Relaxed surfaces of K3BiTe3 (P213)

Miller indices refer to the conventional cell with roughly a = 10.4 Å. A slab's termination, or an adsorbate's site, needn't be the most stable one. Unless it was free, the lattice is the bulk crystal's, which may come from another functional.

A (100) slab (4 Bi, 12 K and 12 Te atoms), relaxed in r2SCAN:
28
Lattice="10.4355 0 0 0 10.4355 0 0 0 25.5446" pbc="T T F"
Te 6.466 5.131 7.668
K 3.255 3.752 8.038
K 7.327 1.797 8.289
Te 0.176 2.417 9.016
K 9.56 5.953 9.404
Bi 0.449 10.107 9.877
Te 8.136 9.24 10.041
Te 2.891 6.507 10.129
Bi 5.624 5.488 10.356
Te 5.172 2.681 11.051
K 4.549 9.506 11.318
K 1.874 3.404 12.005
K 8.535 1.87 12.065
Te 1.229 10.429 12.641
Te 9.207 5.211 12.904
K 1.9 7.087 13.48
K 8.562 8.621 13.54
K 5.886 4.288 14.227
Te 5.264 7.898 14.494
Bi 4.811 0.27 15.189
Te 7.545 1.29 15.415
Te 2.299 4.022 15.503
Bi 9.987 4.889 15.668
K 0.876 0.736 16.141
Te 10.26 7.635 16.528
K 3.108 7.015 17.255
K 7.18 8.97 17.506
Te 3.969 10.349 17.876

A (110) slab (8 Bi, 24 K and 24 Te atoms), relaxed in r2SCAN:
56
Lattice="10.4355 0 0 0 14.758 0 0 0 29.9944" pbc="T T F"
Te 9.131 12.344 7.875
Te 7.834 3.027 8.674
Te 2.578 10.347 8.691
K 5.92 11.32 8.658
Bi 0.141 3.769 8.888
K 1.753 13.655 9.201
K 7.263 6.355 9.505
Bi 10.272 10.396 9.593
K 4.552 2.535 9.835
Te 0.074 6.233 10.383
K 8.562 14.723 10.412
K 3.266 7.533 10.499
Te 5.086 14.009 10.734
Te 1.183 1.952 10.905
Te 6.435 9.117 11.444
K 8.545 3.658 12.136
K 3.364 11.16 12.101
Te 0.012 11.959 12.089
Te 5.255 4.957 12.229
K 1.852 4.739 13.085
K 9.664 8.555 13.115
K 7.149 12.116 13.17
Bi 4.839 0.546 13.313
Bi 5.579 7.45 13.669
Te 7.621 0.885 14.048
Te 2.827 8.256 14.006
K 0.816 14.7 14.214
Te 4.07 13.061 14.942
Te 9.288 5.386 15.052
K 6.033 3.748 15.781
Te 2.403 2.804 15.946
Te 8.045 10.191 15.988
Bi 0.361 10.997 16.325
Bi 10.057 3.144 16.681
K 1.931 6.332 16.824
K 4.447 9.892 16.879
K 7.07 13.709 16.909
Te 0.037 13.49 17.765
K 3.328 0.031 17.859
Te 5.23 6.489 17.905
K 8.582 7.288 17.893
Te 1.217 9.331 18.55
Te 6.4 1.738 19.09
Te 10.303 4.439 19.26
K 8.484 10.915 19.495
K 3.344 3.725 19.582
Te 5.292 12.214 19.611
K 9.77 1.154 20.16
Bi 5.054 8.051 20.402
K 2.046 12.093 20.489
K 6.971 4.792 20.793
Bi 5.359 14.678 21.106
Te 2.616 0.663 21.32
K 0.702 7.128 21.336
Te 7.796 8.101 21.303
Te 3.913 6.103 22.119

A (210) slab (12 Bi, 36 K and 36 Te atoms), relaxed in r2SCAN with the first 48 atoms held:
84
Lattice="10.4355 0 0 0 23.3345 0 0 0 31.7228" pbc="T T F"
K 7.032 2.434 12.006
Te 2.834 12.21 12.272
Te 1.207 21.204 12.263
Te 2.383 6.464 12.447
K 6.007 7.353 12.469
Te 9.229 9.134 12.465
K 7.12 16.116 12.677
Te 10.432 2.145 12.787
K 3.316 3.184 13.31
Bi 10.072 6.513 13.365
Bi 4.854 19.155 13.69
K 8.534 22.484 13.746
Te 5.214 0.188 14.269
K 1.902 9.552 14.378
Te 4.011 16.534 14.591
K 0.789 18.315 14.587
Te 7.601 19.204 14.609
Te 6.425 4.464 14.792
Te 8.052 13.458 14.783
K 1.814 23.234 15.05
Bi 0.363 14.163 15.374
Te 5.221 9.347 15.523
K 4.428 12.942 15.508
K 8.621 10.145 15.761
K 3.404 6.189 15.962
K 9.646 3.392 16.214
Te 0.003 6.987 16.199
Bi 5.581 2.171 16.349
K 7.032 16.434 16.673
Te 2.834 2.876 16.939
Te 1.207 11.87 16.93
Te 2.383 20.464 17.114
K 6.007 21.354 17.136
Te 9.229 23.134 17.132
K 7.12 6.782 17.344
Te 10.432 16.146 17.453
K 3.316 17.185 17.977
Bi 10.072 20.513 18.032
Bi 4.854 9.821 18.357
K 8.534 13.15 18.413
Te 5.214 14.189 18.936
K 1.902 0.218 19.045
Te 4.011 7.2 19.258
K 0.789 8.981 19.254
Te 7.601 9.87 19.276
Te 8.052 4.124 19.45
Te 6.425 18.464 19.459
K 1.814 13.9 19.717
Te 9.178 17.925 7.846
Te 2.546 15.625 7.941
K 5.994 16.528 8.156
K 3.88 12.461 8.464
Bi 10.251 15.529 8.899
K 1.787 18.702 9.549
Te 5.123 9.439 9.684
Te 6.601 13.666 10.191
Te 7.852 22.858 10.249
K 1.774 9.156 10.508
Bi 0.161 0.138 10.738
Te 5.147 18.646 10.859
K 8.605 19.435 10.978
K 4.543 22.024 11.165
K 3.43 15.448 11.343
Bi 5.587 11.385 11.712
K 9.671 12.763 11.721
Te 0.067 16.293 11.727
Te 5.285 0.041 19.996
K 4.453 3.572 20.002
Bi 0.369 4.949 20.01
K 8.648 0.886 20.38
K 9.761 17.645 20.558
K 3.387 20.234 20.745
Te 10.365 21.022 20.864
Bi 5.379 16.196 20.985
K 6.991 7.178 21.215
Te 1.384 2.668 21.531
Te 2.634 16.811 21.473
Te 10.341 6.895 22.039
K 7.005 20.967 22.174
Bi 5.033 0.805 22.824
K 9.098 3.873 23.259
K 0.777 23.141 23.567
Te 7.764 0.709 23.782
Te 3.961 21.744 23.876

A (310) slab (16 Bi, 48 K and 48 Te atoms), relaxed in r2SCAN with the first 66 atoms held:
112
Lattice="10.4355 0 0 0 33 0 0 0 32.6978" pbc="T T F"
Bi 10.072 4.49 11.994
Te 5.214 31.101 11.994
K 7.12 14.094 12.671
K 1.814 30.705 12.727
Te 1.207 19.19 12.981
Te 6.425 2.26 13.117
K 1.902 7.356 13.427
K 7.032 23.745 13.371
Bi 4.854 16.96 14.104
Te 10.432 23.349 14.103
Bi 5.581 32.77 14.334
K 9.646 0.998 14.373
Te 8.052 11.165 14.38
Te 2.383 27.672 14.378
K 3.404 3.803 14.518
Te 5.221 6.991 14.531
K 6.007 28.549 14.525
Te 4.011 14.238 14.624
K 8.534 20.247 14.63
K 3.316 24.303 14.768
Te 9.229 30.312 14.773
Te 0.003 4.559 14.867
K 8.621 7.747 14.879
K 0.789 16.001 14.872
Te 2.834 0.385 15.018
K 4.428 10.552 15.025
Te 7.601 16.878 15.02
Bi 0.363 11.78 15.064
Te 5.214 21.201 15.294
Bi 10.072 27.59 15.294
K 7.12 4.194 15.971
K 1.814 20.805 16.027
Te 1.207 9.29 16.281
Te 6.425 25.36 16.417
K 7.032 13.845 16.671
K 1.902 30.456 16.727
Bi 4.854 7.06 17.404
Te 10.432 13.449 17.403
Bi 5.581 22.87 17.634
Te 8.052 1.265 17.68
Te 2.383 17.772 17.678
K 9.646 24.098 17.673
K 6.007 18.649 17.825
K 3.404 26.903 17.818
Te 5.221 30.091 17.831
Te 4.011 4.338 17.924
K 8.534 10.347 17.93
K 3.316 14.403 18.068
Te 9.229 20.412 18.073
K 0.789 6.101 18.172
Te 0.003 27.659 18.167
K 8.621 30.847 18.179
K 4.428 0.652 18.325
Te 7.601 6.978 18.32
Te 2.834 23.485 18.318
Bi 0.363 1.88 18.364
Te 5.214 11.301 18.594
Bi 10.072 17.69 18.594
K 1.814 10.905 19.327
K 7.12 27.294 19.271
Te 1.207 32.39 19.581
Te 6.425 15.46 19.717
K 7.032 3.945 19.971
K 1.902 20.556 20.027
Te 10.432 3.549 20.703
Bi 4.854 30.16 20.704
Te 5.268 26.512 7.847
Te 7.806 31.029 7.929
K 8.549 27.69 8.153
Bi 0.134 31.511 8.521
K 4.457 29.814 8.611
K 6.659 23.669 9.159
Te 1.112 28.987 9.56
K 7.194 0.565 10.184
Bi 4.89 26.622 10.673
Te 0.015 0.13 10.902
Te 8.037 21.175 11.081
Te 2.441 4.694 11.197
Te 5.353 16.861 11.295
Te 3.92 23.952 11.3
K 8.523 30.009 11.375
K 3.188 1.336 11.542
K 5.902 5.543 11.478
Te 9.084 7.085 11.485
Te 7.676 26.585 11.523
K 8.636 17.902 11.554
K 0.868 25.942 11.667
Bi 0.358 21.679 11.791
K 4.496 20.291 11.852
K 9.714 14.359 20.846
Bi 5.576 12.971 20.907
K 6.086 8.708 21.031
K 3.419 16.748 21.144
K 8.406 0.314 21.156
Te 2.458 8.064 21.175
Te 3.866 27.565 21.213
K 0.684 29.107 21.22
K 3.305 4.641 21.323
Te 9.137 10.698 21.398
Te 0.135 17.789 21.403
Te 7.659 29.956 21.501
Te 2.819 13.475 21.616
Te 5.233 1.52 21.795
Bi 10.108 8.028 22.025
K 1.977 1.085 22.514
Te 6.33 5.663 23.138
K 1.441 10.981 23.538
K 9.675 4.836 24.086
Bi 5.352 3.139 24.177
K 3.332 6.96 24.545
Te 2.589 3.621 24.769
Te 0.05 8.138 24.851
